Relaxed point defects in SeAl2O6 (P42/mnm)

Each is one defect in a periodic cell, named by the atoms that it adds and removes. Nearby atoms may have rearranged, and its site needn't be the most stable one. Unless it was free, the lattice is the bulk crystal's, which may come from another functional.

One interstitial Se atom (Al20O60Se11, charge +4), loosely relaxed in r2SCAN+rVV10:
91
Lattice="0 4.3411 8.4335 8.6821 -4.3411 0 4.3411 8.6821 0" pbc="T T T"
O 2.868 -1.35 0.004
Se 3.204 0.3 0
O 1.587 1.176 0.001
O 11.671 3.043 -0.001
Se 12.934 4.171 0.001
Se 8.684 4.364 0.001
O 5.585 5.588 0
O 9.985 5.645 -0.001
O 9.369 -0.835 1.285
O 7.844 0.901 1.346
O 5.119 3.501 1.341
O 3.475 5.18 1.346
O 7.866 5.217 1.348
O 12.305 5.211 1.288
Al 10.832 2.189 1.439
Al 6.557 2.329 1.433
O 9.507 3.54 1.351
Al 6.428 6.388 1.444
O 5.141 7.813 1.355
Al 6.548 -2.34 1.489
Al 2.102 2.377 1.488
O 5.255 -0.913 1.56
O 3.392 0.944 1.565
Al 8.634 0.006 2.845
O 9.988 1.348 2.845
O 5.683 1.362 2.82
Al 4.31 4.361 2.817
Al 8.675 4.37 2.833
O 7.307 7.346 2.834
O 2.982 7.381 2.845
O 7.373 -1.387 2.865
Al 4.324 0.011 2.923
O 1.284 1.42 2.868
O 2.956 3.086 2.903
O 7.345 3.05 2.879
O 10.036 5.639 2.903
O 5.645 5.662 2.892
Al 4.355 8.703 2.855
O 3.437 0.931 4.235
O 7.767 0.887 4.198
Se 2.143 2.201 4.237
Se 6.504 2.176 4.192
Se 10.812 2.205 4.189
O 5.209 3.447 4.194
O 0.88 3.49 4.232
O 9.542 3.473 4.205
O 12.129 5.245 4.223
O 3.423 5.276 4.2
O 7.771 5.258 4.216
Se 6.494 6.53 4.215
Se 10.859 6.512 4.241
O 5.217 7.802 4.212
O 9.566 7.783 4.229
O 5.691 1.292 5.526
Al 4.323 4.366 5.507
O 2.952 7.421 5.526
O 7.344 7.398 5.537
O 5.644 10.01 5.55
Al 8.696 0.031 5.584
O 9.957 1.423 5.565
O 2.964 3.015 5.609
O 7.363 2.957 5.561
Al 8.633 4.356 5.574
O 5.681 5.712 5.595
O 10.006 5.678 5.584
O 11.683 7.371 5.584
Al 4.313 8.69 5.596
Al 8.679 8.699 5.611
Al 6.545 2.001 6.942
O 5.255 3.434 6.866
O 3.392 5.289 6.87
Al 2.1 6.717 6.94
Al 10.838 6.529 6.99
Al 6.561 6.671 6.984
Al 6.431 10.731 6.997
O 7.96 0.872 7.145
O 0.804 3.476 7.083
O 9.365 3.506 7.14
O 7.848 5.246 7.073
O 5.122 7.842 7.08
O 9.513 7.879 7.082
O 3.481 9.52 7.078
O 7.87 9.559 7.088
O 7.062 3.202 8.429
Se 5.444 4.079 8.431
Se 8.736 4.546 8.427
O 5.779 5.729 8.426
O 9.999 5.675 8.429
O 3.004 7.415 8.43
O 7.403 7.472 8.429
Se 4.304 8.695 8.427

One interstitial Se atom (Al20O60Se11, charge +5, atomic moments summing to 0.9 μB), loosely relaxed in r2SCAN+rVV10:
91
Lattice="0 4.3411 8.4335 8.6821 -4.3411 0 4.3411 8.6821 0" pbc="T T T"
O 2.884 -1.185 0.184
O 1.445 1.185 0.181
O 5.2 -0.766 1.308
O 7.822 0.882 1.333
O 5.179 3.536 1.346
O 9.543 3.475 1.34
O 12.162 5.117 1.308
O 3.491 5.151 1.346
Al 6.513 -2.165 1.384
O 9.389 -0.785 1.356
Se 2.166 0.005 1.385
O 3.683 1.021 1.367
Al 10.757 2.07 1.416
Al 6.602 2.283 1.419
Al 2.144 2.623 1.427
O 7.978 5.141 1.362
Al 6.54 6.074 1.424
O 4.989 7.669 1.364
O 1.334 1.328 2.722
O 7.355 7.375 2.719
O 7.313 -1.324 2.849
Al 8.595 0.041 2.824
O 5.747 1.4 2.849
Al 4.342 4.349 2.84
Al 8.762 4.314 2.839
Al 4.558 0.064 2.881
O 9.994 1.279 2.898
O 3 3.049 2.916
O 7.369 3.065 2.894
O 5.675 5.656 2.905
O 10.051 5.676 2.851
O 2.928 7.288 2.853
Al 4.115 8.622 2.878
O 3.459 0.908 4.17
O 7.796 0.909 4.234
Se 10.824 2.128 4.238
Se 6.535 2.219 4.231
O 0.868 3.385 4.188
O 9.565 3.419 4.241
O 5.221 3.464 4.223
O 3.453 5.235 4.222
O 7.803 5.303 4.19
O 12.15 5.25 4.221
Se 10.851 6.518 4.218
O 5.23 7.815 4.157
O 9.559 7.789 4.228
Se 2.199 2.195 4.275
Se 6.485 6.506 4.264
O 10.015 5.652 5.534
O 7.325 7.416 5.537
Al 8.679 -0.017 5.561
O 5.682 1.37 5.561
O 2.98 3.027 5.624
O 7.336 3.035 5.581
Al 8.687 4.329 5.604
Al 4.334 4.356 5.571
O 1.366 5.626 5.624
O 5.677 5.714 5.596
O 3.007 7.328 5.561
O 11.67 7.335 5.574
Al 4.339 8.676 5.602
Al 8.689 8.733 5.613
O 5.703 10 5.57
Al 6.513 2.178 7.02
O 7.849 5.201 7.039
Al 10.782 6.433 6.989
Al 2.202 6.554 7.024
Al 6.588 6.615 7.012
O 9.512 7.849 7.041
Al 6.472 10.818 7.049
O 7.844 0.854 7.054
O 0.758 3.5 7.119
O 5.179 3.499 7.058
O 9.466 3.45 7.113
O 3.576 5.179 7.129
O 5.161 7.847 7.071
O 3.523 9.527 7.067
O 7.9 9.595 7.118
Se 4.633 4.469 8.343
Se 12.732 8.567 8.339
O 7.354 3.082 8.422
Se 8.616 4.378 8.403
O 9.942 5.58 8.41
O 5.744 5.714 8.412
O 11.617 7.323 8.407
O 3.049 7.435 8.411
O 7.422 7.465 8.419
Se 4.335 8.686 8.402
Se 8.754 8.662 8.413
O 5.628 9.932 8.418
O 10.012 9.957 8.424

One interstitial Se atom (Al20O60Se11, charge +3, atomic moments summing to 0.9 μB), loosely relaxed in r2SCAN+rVV10:
91
Lattice="0 4.3411 8.4335 8.6821 -4.3411 0 4.3411 8.6821 0" pbc="T T T"
O 2.867 -1.361 0.006
Se 3.199 0.319 0
O 1.502 1.206 0.001
Se 12.944 4.205 0.002
Se 8.686 4.374 0.001
O 5.575 5.586 0.002
O 9.979 5.673 -0.001
O 9.399 -0.825 1.302
O 7.846 0.89 1.345
O 5.124 3.502 1.344
O 9.517 3.552 1.347
O 3.467 5.169 1.343
O 12.276 5.202 1.307
Al 10.833 2.19 1.426
Al 6.556 2.312 1.422
O 7.862 5.218 1.352
Al 6.43 6.406 1.439
O 5.139 7.823 1.359
Al 6.547 -2.312 1.499
Al 2.103 2.348 1.499
O 5.305 -0.892 1.635
O 3.341 0.923 1.639
Al 8.644 0.006 2.846
O 5.683 1.371 2.827
O 9.988 1.355 2.836
Al 4.308 4.357 2.815
Al 8.675 4.373 2.83
O 7.307 7.34 2.848
O 2.98 7.378 2.838
O 7.395 -1.395 2.884
Al 4.326 0.013 2.924
O 1.262 1.426 2.891
O 7.349 3.047 2.864
O 2.946 3.085 2.91
O 10.045 5.635 2.908
O 5.644 5.665 2.882
Al 4.345 8.703 2.859
O 3.433 0.925 4.247
O 7.765 0.881 4.187
Se 2.139 2.2 4.246
Se 6.508 2.178 4.184
Se 10.811 2.206 4.184
O 0.881 3.496 4.242
O 5.213 3.453 4.182
O 9.547 3.48 4.192
O 12.125 5.238 4.237
O 3.421 5.276 4.186
O 7.774 5.254 4.217
Se 6.495 6.529 4.214
Se 10.861 6.511 4.245
O 5.215 7.805 4.212
O 9.568 7.782 4.243
O 5.7 1.292 5.52
O 9.936 1.43 5.545
O 7.386 2.951 5.539
Al 4.321 4.365 5.506
O 2.944 7.423 5.521
O 7.344 7.394 5.546
Al 8.685 0.03 5.582
O 2.963 3.007 5.603
Al 8.644 4.356 5.57
O 5.681 5.719 5.581
O 10.009 5.681 5.591
O 11.683 7.363 5.593
Al 4.313 8.685 5.598
Al 8.68 8.702 5.614
O 5.639 10.012 5.566
O 5.305 3.455 6.792
O 3.342 5.269 6.796
Al 6.545 2.029 6.931
Al 2.101 6.69 6.93
Al 10.837 6.528 7.003
Al 6.559 6.653 6.99
Al 6.433 10.748 7.008
O 7.931 0.862 7.127
O 0.801 3.487 7.083
O 9.395 3.516 7.122
O 7.849 5.235 7.07
O 5.126 7.842 7.076
O 9.521 7.891 7.086
O 3.471 9.507 7.081
O 7.865 9.558 7.085
O 7.148 3.172 8.428
Se 5.449 4.062 8.43
Se 8.727 4.513 8.426
O 5.779 5.741 8.424
O 9.982 5.673 8.43
O 3.01 7.387 8.43
O 11.689 7.387 8.432
O 7.413 7.474 8.427
Se 4.303 8.685 8.427

O in place of one Al atom (Al19O61Se10, charge +1), loosely relaxed in r2SCAN+rVV10:
90
Lattice="0 4.3411 8.4335 8.6821 -4.3411 0 4.3411 8.6821 0" pbc="T T T"
O 7.412 -1.339 0.047
Se 8.682 -0.006 0.007
O 7.41 3.047 0.006
Se 8.693 4.323 0.016
O 10.007 5.619 0.041
O 5.257 7.822 1.182
O 3.483 0.838 1.336
O 5.171 3.511 1.342
O 3.517 5.171 1.337
Al 6.39 -2.063 1.435
O 5.135 -0.782 1.365
O 9.516 -0.83 1.356
O 7.847 0.82 1.358
Al 2.173 2.176 1.394
Al 6.505 2.175 1.394
Al 10.861 2.156 1.376
O 9.533 3.51 1.368
O 7.863 5.162 1.356
Al 6.524 6.492 1.393
O 12.147 5.16 1.478
O 3.93 8.955 2.525
Al 4.288 0.028 2.827
Al 8.677 -0.008 2.819
Al 8.675 4.344 2.839
Al 4.356 4.358 2.812
O 3.003 7.311 2.843
O 7.325 -1.338 2.873
O 5.67 1.346 2.859
O 1.36 1.375 2.865
O 10.033 1.352 2.861
O 3.022 3.012 2.855
O 7.342 2.998 2.863
O 5.691 5.669 2.851
O 9.984 5.714 2.876
O 7.353 7.328 2.856
O 3.457 0.89 4.226
O 7.794 0.896 4.195
Se 2.165 2.169 4.202
Se 6.502 2.172 4.218
Se 10.852 2.18 4.232
O 0.885 3.474 4.206
O 5.232 3.453 4.215
O 9.573 3.47 4.228
O 3.452 5.229 4.215
O 7.783 5.217 4.225
Se 6.487 6.535 4.224
Se 10.797 6.559 4.241
O 9.551 7.829 4.214
O 5.27 7.732 4.26
O 11.983 5.29 4.382
Al 4.38 8.659 5.536
O 5.688 10.012 5.548
Al 8.67 0.008 5.556
O 5.69 1.335 5.586
O 10.014 1.354 5.57
O 3.018 2.989 5.558
O 7.35 2.981 5.586
Al 4.351 4.337 5.603
Al 8.657 4.343 5.614
O 5.703 5.638 5.596
O 9.951 5.732 5.601
O 3.007 7.347 5.566
O 7.381 7.317 5.598
O 11.632 7.403 5.59
Al 8.678 8.68 5.62
O 0.89 3.47 6.954
Al 2.173 6.535 7.032
Al 6.513 6.512 7.04
Al 10.856 6.508 7.043
Al 6.555 10.8 7.013
O 7.898 0.8 7.08
Al 6.528 2.149 7.062
O 5.179 3.511 7.09
O 9.504 3.51 7.08
O 7.832 5.144 7.1
O 3.493 5.169 7.065
O 5.17 7.842 7.06
O 9.535 7.864 7.101
O 3.513 9.507 7.058
O 7.882 9.505 7.087
Se 0.148 4.211 8.311
O 3.088 3.037 8.41
Se 4.326 4.359 8.419
O 1.268 5.622 8.42
O 5.613 5.629 8.432
O 9.965 5.628 8.433
O 3.049 7.398 8.424
O 11.772 7.405 8.428
Se 4.348 8.681 8.407
O 5.647 9.943 8.407

O in place of one Al atom (Al19O61Se10, charge -1), loosely relaxed in r2SCAN+rVV10:
90
Lattice="0 4.3411 8.4335 8.6821 -4.3411 0 4.3411 8.6821 0" pbc="T T T"
O 7.417 -1.348 0.049
Se 8.677 -0.018 0.01
O 1.268 1.301 0.009
O 5.618 1.293 0.003
O 7.409 3.043 0.001
Se 8.685 4.338 0.003
O 9.953 5.649 0.014
O 5.252 7.819 1.21
O 3.504 0.825 1.345
Al 10.841 2.133 1.327
O 5.186 3.519 1.335
O 3.516 5.163 1.326
O 7.851 5.163 1.35
Al 6.419 -2.114 1.437
O 5.163 -0.795 1.363
O 9.528 -0.819 1.36
O 7.85 0.819 1.362
Al 2.177 2.161 1.426
Al 6.509 2.175 1.391
O 9.531 3.515 1.36
O 12.014 5.026 1.357
Al 6.506 6.516 1.39
O 12.237 4.461 2.565
O 3.054 7.281 2.74
Al 4.31 0.005 2.836
Al 8.675 -0.026 2.832
O 3.055 3.049 2.848
Al 4.364 4.361 2.804
Al 8.67 4.364 2.83
O 5.694 5.667 2.844
O 7.329 -1.336 2.862
O 5.684 1.349 2.858
O 1.38 1.396 2.888
O 10.039 1.362 2.853
O 7.356 2.997 2.855
O 9.987 5.713 2.887
O 7.364 7.32 2.851
O 3.489 0.89 4.226
O 7.807 0.905 4.203
Se 2.177 2.17 4.175
Se 6.514 2.177 4.217
Se 10.831 2.17 4.248
O 0.887 3.498 4.228
O 5.247 3.464 4.214
O 9.597 3.481 4.206
O 7.781 5.206 4.218
O 3.454 5.26 4.207
Se 6.477 6.545 4.224
O 9.568 7.822 4.214
Se 10.85 6.534 4.265
O 5.279 7.733 4.262
O 12.099 5.414 4.45
Al 4.393 8.692 5.515
Al 8.662 0.002 5.595
O 5.697 1.344 5.584
O 10.008 1.363 5.583
O 3.028 3.008 5.553
O 7.367 2.986 5.583
Al 4.361 4.342 5.604
Al 8.667 4.372 5.612
O 5.706 5.634 5.6
O 9.946 5.738 5.62
O 7.393 7.306 5.604
O 2.998 7.359 5.554
O 11.599 7.461 5.621
Al 8.685 8.67 5.608
O 5.73 10.022 5.558
O 0.882 3.495 6.994
Al 6.51 6.507 7.033
Al 10.86 6.508 7.031
Al 6.551 10.832 7.008
O 7.884 0.805 7.106
Al 6.535 2.149 7.058
O 5.197 3.52 7.084
O 9.505 3.509 7.078
O 7.82 5.128 7.11
O 3.501 5.169 7.066
Al 2.176 6.529 7.055
O 5.175 7.843 7.051
O 9.526 7.87 7.106
O 3.517 9.496 7.057
O 7.867 9.503 7.074
O 3.103 3.034 8.408
Se 4.337 4.348 8.422
O 9.95 5.619 8.416
O 3.059 7.388 8.432
O 11.766 7.351 8.4
Se 4.353 8.68 8.398
O 5.651 9.947 8.4
Se 4.467 12.91 8.39

O in place of one Al atom (Al19O61Se10, charge -3), loosely relaxed in r2SCAN+rVV10:
90
Lattice="0 4.3411 8.4335 8.6821 -4.3411 0 4.3411 8.6821 0" pbc="T T T"
Se 8.677 -0.008 0.003
O 5.625 1.286 0
O 9.961 1.273 0.015
O 7.401 3.045 0.008
O 11.728 3.026 0.004
O 3.062 3.058 0.01
Se 8.682 4.345 0.016
O 9.942 5.652 0.009
O 12.168 5.287 1.131
O 5.242 7.812 1.191
O 9.48 -0.883 1.336
O 3.523 0.821 1.349
O 7.821 0.8 1.347
O 5.188 3.509 1.346
O 3.541 5.179 1.347
Al 6.458 -2.117 1.423
O 5.164 -0.812 1.361
Al 2.173 2.145 1.414
Al 6.51 2.167 1.393
Al 10.869 2.17 1.433
O 9.515 3.528 1.364
O 7.845 5.172 1.362
Al 6.49 6.53 1.394
O 12.361 4.798 2.377
Al 4.321 -0.008 2.839
Al 8.686 -0.031 2.816
O 9.956 1.263 2.774
O 3.061 3.034 2.834
O 7.347 2.997 2.848
Al 4.359 4.355 2.827
O 5.704 5.658 2.843
O 7.357 7.331 2.847
O 7.321 -1.324 2.871
O 5.69 1.329 2.85
O 1.412 1.368 2.903
Al 8.689 4.357 2.853
O 9.979 5.722 2.874
O 2.929 7.348 2.914
O 3.511 0.88 4.234
O 7.8 0.898 4.203
Se 2.182 2.16 4.185
Se 6.523 2.162 4.217
O 5.258 3.427 4.215
O 0.877 3.466 4.23
O 3.52 5.154 4.241
O 7.767 5.23 4.219
Se 2.167 6.502 4.215
Se 6.474 6.541 4.226
O 9.566 7.81 4.216
O 9.503 3.494 4.253
Se 10.858 6.503 4.269
O 5.274 7.721 4.256
O 12.039 5.34 4.462
Al 4.35 8.653 5.513
Al 8.677 0.009 5.591
O 5.695 1.326 5.586
O 10.006 1.327 5.623
O 3.03 2.976 5.574
O 7.338 2.998 5.587
Al 4.368 4.323 5.602
Al 8.663 4.37 5.611
O 5.72 5.624 5.613
O 9.924 5.756 5.641
O 3.01 7.339 5.622
O 7.386 7.32 5.611
O 11.608 7.444 5.622
Al 8.693 8.658 5.613
O 5.716 9.993 5.558
O 7.883 0.827 7.042
Al 6.543 2.136 7.046
O 0.858 3.462 6.994
Al 2.183 6.522 7.038
Al 6.512 6.511 7.035
Al 6.531 10.816 7.012
O 5.19 3.497 7.077
O 9.497 3.513 7.081
O 3.531 5.162 7.069
O 7.838 5.164 7.097
Al 10.86 6.512 7.064
O 5.177 7.842 7.064
O 9.517 7.866 7.115
O 3.527 9.51 7.077
O 7.862 9.499 7.076
O 3.099 3.027 8.408
O 7.361 3.075 8.428
Se 4.34 4.336 8.417
O 1.359 5.62 8.404
Se 4.35 8.682 8.414
O 5.666 9.93 8.409
Se 4.454 12.935 8.379

O in place of one Al atom (Al19O61Se10, charge -5), loosely relaxed in r2SCAN+rVV10:
90
Lattice="0 4.3411 8.4335 8.6821 -4.3411 0 4.3411 8.6821 0" pbc="T T T"
O 3.1 -1.313 0.009
Se 4.355 -0.021 0.014
Se 8.672 -0.009 0.004
O 5.631 1.287 0.016
O 9.928 1.293 0.011
O 7.395 3.033 0.011
Se 8.668 4.346 0
Se 12.997 4.341 0.023
O 9.943 5.642 0.01
O 5.155 7.699 1.056
O 12.154 5.162 1.234
O 5.238 -0.808 1.345
O 9.496 -0.83 1.344
O 3.529 0.826 1.344
O 5.162 3.478 1.293
O 7.847 5.135 1.348
O 3.501 5.181 1.282
Al 6.558 -2.221 1.403
O 7.83 0.821 1.362
Al 2.185 2.155 1.361
Al 6.498 2.166 1.387
Al 10.886 2.196 1.398
O 9.511 3.499 1.359
Al 6.472 6.501 1.382
O 1.21 1.361 2.745
O 3.035 3.059 2.656
O 5.629 5.588 2.683
O 7.448 7.295 2.676
O 7.31 -1.313 2.841
Al 4.322 -0.052 2.822
Al 8.661 -0.003 2.835
O 5.664 1.337 2.841
O 9.984 1.324 2.824
O 7.326 2.999 2.838
Al 4.316 4.337 2.764
Al 8.714 4.32 2.822
O 10.006 5.68 2.837
O 3.002 7.278 2.889
O 5.117 8.622 2.961
O 3.531 0.75 4.223
O 7.752 0.927 4.212
Se 6.472 2.177 4.214
O 5.203 3.446 4.206
O 9.572 3.431 4.223
O 0.768 3.573 4.235
O 7.87 5.109 4.21
O 3.448 5.17 4.222
Se 6.59 6.438 4.193
Se 2.203 6.504 4.18
Se 10.847 6.51 4.232
O 9.576 7.773 4.216
Se 2.196 2.222 4.318
O 12.021 5.322 4.293
O 5.303 8.168 4.285
Al 8.642 0.028 5.609
O 5.654 1.344 5.59
O 10.025 1.362 5.57
O 7.317 3.008 5.587
Al 4.355 4.349 5.647
Al 8.694 4.324 5.613
O 9.951 5.704 5.63
O 3.036 7.331 5.56
O 11.607 7.412 5.619
Al 8.649 8.639 5.621
Al 4.26 8.832 5.59
O 5.638 5.597 5.737
O 3.079 3.053 5.766
O 7.446 7.305 5.754
O 5.591 10.082 5.778
O 7.832 0.868 7.04
O 0.797 3.563 7.03
Al 2.182 6.502 7.021
Al 6.484 6.506 7.032
Al 10.813 6.527 7.048
O 5.115 7.84 7.04
Al 6.506 2.155 7.05
O 5.201 3.498 7.121
O 9.518 3.504 7.069
O 7.839 5.132 7.1
O 3.514 5.169 7.123
O 9.527 7.886 7.108
O 3.435 9.51 7.093
O 7.86 9.525 7.103
Al 6.48 10.907 7.077
O 7.401 3.051 8.43
O 1.296 5.651 8.401
O 3.039 7.399 8.392
O 11.664 7.396 8.394
Se 4.338 8.674 8.399
O 5.66 9.889 8.397

O in place of one Al atom (Al19O61Se10, charge -2, atomic moments summing to 0.9 μB), loosely relaxed in r2SCAN+rVV10:
90
Lattice="0 4.3411 8.4335 8.6821 -4.3411 0 4.3411 8.6821 0" pbc="T T T"
O 7.375 -1.276 0.009
Se 8.68 -0.005 0.007
O 5.624 1.283 0.001
O 9.965 1.276 0.02
O 7.4 3.046 0.008
O 11.741 3.038 0
Se 8.686 4.337 0.017
O 9.96 5.645 0.015
O 12.149 5.255 1.186
O 5.228 7.81 1.194
O 9.496 -0.861 1.35
O 3.515 0.825 1.344
O 5.18 3.508 1.342
O 3.531 5.169 1.34
Al 6.43 -2.091 1.425
O 5.152 -0.802 1.361
O 7.839 0.815 1.359
Al 2.183 2.159 1.408
Al 6.507 2.171 1.394
Al 10.87 2.154 1.425
O 9.524 3.515 1.37
O 7.853 5.168 1.359
Al 6.493 6.522 1.393
O 12.447 4.879 2.407
Al 4.313 -0.002 2.84
Al 8.673 -0.031 2.829
O 3.054 3.04 2.847
Al 4.356 4.362 2.82
Al 8.688 4.351 2.847
O 5.697 5.66 2.846
O 7.359 7.324 2.847
O 7.318 -1.325 2.871
O 5.681 1.339 2.856
O 9.976 1.285 2.855
O 1.427 1.375 2.888
O 7.345 2.997 2.855
O 10 5.701 2.872
O 2.957 7.254 2.903
O 3.5 0.886 4.233
O 7.788 0.896 4.206
Se 2.184 2.164 4.188
Se 6.513 2.17 4.218
O 5.245 3.446 4.217
O 0.869 3.455 4.227
O 9.546 3.463 4.237
O 3.464 5.193 4.234
O 7.779 5.217 4.217
Se 2.169 6.496 4.2
Se 6.478 6.541 4.225
O 9.562 7.81 4.215
Se 10.851 6.506 4.273
O 5.284 7.727 4.257
O 12.031 5.341 4.479
Al 4.362 8.657 5.508
Al 8.665 0.004 5.582
O 5.691 1.335 5.587
O 10.013 1.338 5.573
O 3.027 2.985 5.568
O 7.345 2.995 5.584
Al 4.357 4.334 5.603
Al 8.67 4.362 5.61
O 5.713 5.625 5.604
O 9.92 5.752 5.639
O 2.999 7.323 5.567
O 7.39 7.311 5.609
O 11.601 7.445 5.626
Al 8.691 8.659 5.614
O 5.72 9.997 5.554
O 0.868 3.468 6.98
Al 2.175 6.522 7.028
Al 6.511 6.507 7.035
Al 6.541 10.812 7.01
O 7.893 0.821 7.064
Al 6.538 2.144 7.05
O 5.185 3.503 7.08
O 9.501 3.51 7.08
O 3.516 5.169 7.065
O 7.84 5.158 7.103
Al 10.858 6.507 7.06
O 5.168 7.835 7.056
O 9.521 7.865 7.117
O 3.52 9.502 7.073
O 7.87 9.5 7.081
O 3.091 3.033 8.409
Se 4.333 4.343 8.414
O 1.323 5.62 8.407
O 3.056 7.393 8.429
Se 4.348 8.677 8.407
O 5.66 9.933 8.405
Se 4.464 12.913 8.363

O in place of one Al atom (Al19O61Se10, charge -4, atomic moments summing to 0.9 μB), loosely relaxed in r2SCAN+rVV10:
90
Lattice="0 4.3411 8.4335 8.6821 -4.3411 0 4.3411 8.6821 0" pbc="T T T"
O 3.107 -1.317 0.008
Se 4.358 -0.02 0.011
Se 8.672 -0.009 0.008
O 5.63 1.292 0.013
O 9.931 1.288 0.016
O 7.393 3.037 0
Se 12.998 4.343 0.015
O 5.171 7.705 1.046
O 12.157 5.156 1.231
O 9.492 -0.839 1.347
O 3.524 0.807 1.347
O 5.18 3.503 1.312
O 9.508 3.504 1.349
O 3.522 5.195 1.298
Al 6.563 -2.231 1.403
O 5.222 -0.821 1.352
O 7.828 0.823 1.363
Al 2.181 2.144 1.362
Al 6.504 2.173 1.388
Al 10.884 2.196 1.404
O 7.84 5.145 1.353
Al 6.47 6.505 1.376
O 3.029 3.049 2.651
O 7.427 7.28 2.742
O 7.317 -1.326 2.845
Al 4.341 -0.036 2.83
Al 8.66 -0.007 2.837
O 1.221 1.291 2.751
O 5.668 1.346 2.844
O 9.974 1.327 2.831
O 7.325 3.014 2.844
Al 4.298 4.325 2.776
Al 8.718 4.323 2.814
O 5.647 5.631 2.768
O 10.005 5.679 2.844
O 2.992 7.286 2.895
O 5.094 8.599 2.973
O 3.535 0.739 4.227
O 7.746 0.93 4.21
Se 6.48 2.181 4.214
O 5.203 3.452 4.207
O 9.556 3.451 4.224
O 0.768 3.57 4.24
O 3.443 5.172 4.222
O 7.834 5.15 4.209
Se 6.604 6.438 4.2
Se 2.189 6.508 4.178
Se 10.857 6.504 4.236
O 9.584 7.768 4.214
Se 2.19 2.228 4.327
O 12.029 5.314 4.302
O 5.31 8.111 4.268
Al 8.637 0.029 5.608
O 5.659 1.354 5.585
O 10.02 1.372 5.564
O 7.315 3.025 5.578
Al 4.342 4.346 5.635
Al 8.698 4.327 5.622
O 9.946 5.707 5.626
O 3.033 7.335 5.552
O 11.608 7.406 5.619
Al 8.671 8.647 5.611
Al 4.262 8.822 5.597
O 5.654 5.638 5.654
O 7.433 7.282 5.686
O 3.065 3.047 5.758
O 5.598 10.062 5.773
O 7.831 0.869 7.034
Al 6.513 2.163 7.047
O 0.796 3.559 7.027
Al 2.183 6.507 7.019
Al 6.487 6.51 7.037
O 5.124 7.834 7.042
O 5.213 3.523 7.102
O 9.516 3.508 7.075
O 7.834 5.141 7.095
O 3.531 5.18 7.109
Al 10.815 6.523 7.05
O 9.51 7.872 7.099
O 3.442 9.506 7.101
O 7.849 9.509 7.091
Al 6.472 10.898 7.079
O 7.394 3.059 8.432
O 1.305 5.647 8.395
O 3.048 7.395 8.399
O 11.668 7.394 8.396
Se 4.339 8.671 8.406
Se 8.666 8.692 8.43
O 5.66 9.89 8.409
O 9.934 9.987 8.432

O in place of one Se atom (Al20O61Se9, charge +2), loosely relaxed in r2SCAN+rVV10:
90
Lattice="0 4.3411 8.4335 8.6821 -4.3411 0 4.3411 8.6821 0" pbc="T T T"
Se 4.337 0.014 0.004
Se 8.668 -0.009 0.003
O 5.615 1.303 0.002
O 1.317 1.389 0.04
O 7.402 3.049 0.005
O 3.11 3.106 0.002
O 9.938 5.63 0.001
O 5.617 5.667 0.003
O 9.519 -0.813 1.35
Al 6.492 -2.158 1.391
O 5.179 -0.812 1.353
O 3.512 0.834 1.356
O 7.838 0.823 1.351
Al 2.2 2.194 1.387
Al 6.499 2.182 1.398
Al 10.818 2.156 1.429
O 9.519 3.517 1.352
O 5.19 3.554 1.359
O 3.514 5.222 1.351
O 7.838 5.16 1.357
Al 6.536 6.542 1.398
O 12.076 5.216 1.503
O 5.287 7.828 1.52
Al 4.347 0.005 2.827
Al 8.669 0.003 2.824
Al 8.669 4.337 2.827
Al 4.342 4.36 2.822
Al 4.359 8.698 2.766
O 7.323 -1.327 2.865
O 10.004 1.344 2.878
O 1.349 1.367 2.857
O 5.669 1.351 2.864
O 3.026 3.008 2.859
O 7.355 2.983 2.869
O 5.681 5.697 2.87
O 9.978 5.702 2.872
O 3.001 7.335 2.867
O 7.403 7.31 2.896
O 3.447 0.883 4.21
O 7.778 0.865 4.23
Se 2.18 2.18 4.204
Se 6.508 2.164 4.219
Se 10.848 2.175 4.234
O 0.896 3.456 4.185
O 5.252 3.477 4.221
O 9.57 3.459 4.216
O 3.444 5.229 4.221
O 7.764 5.199 4.227
O 12.127 5.222 4.211
Se 6.509 6.524 4.229
Se 10.849 6.497 4.205
O 5.248 7.817 4.228
O 9.577 7.803 4.222
O 9.988 5.662 5.546
Al 8.71 -0.036 5.598
O 5.654 1.354 5.571
O 10.007 1.357 5.584
O 3.03 2.993 5.556
O 7.357 2.953 5.598
Al 8.662 4.317 5.61
Al 4.343 4.355 5.607
O 5.668 5.7 5.581
O 3.007 7.344 5.582
O 7.354 7.334 5.579
O 11.67 7.311 5.555
Al 4.34 8.693 5.604
Al 8.67 8.687 5.608
O 5.695 10.017 5.551
O 0.91 3.471 6.9
O 7.7 0.666 7.05
Al 6.506 6.521 7.046
Al 10.779 6.464 6.98
Al 6.512 10.868 7.041
Al 6.451 2.19 7.056
O 5.173 3.538 7.078
O 9.519 3.508 7.094
O 3.507 5.176 7.085
O 7.847 5.161 7.08
Al 2.19 6.51 7.07
O 5.194 7.894 7.077
O 9.494 7.853 7.067
O 3.511 9.549 7.07
O 7.835 9.509 7.078
O 12.489 8.541 8.176
O 11.674 7.438 8.338
O 7.4 3.033 8.421
O 3.091 3.055 8.431
O 9.963 5.645 8.432
Se 4.35 8.721 8.432
Se 8.666 8.68 8.432
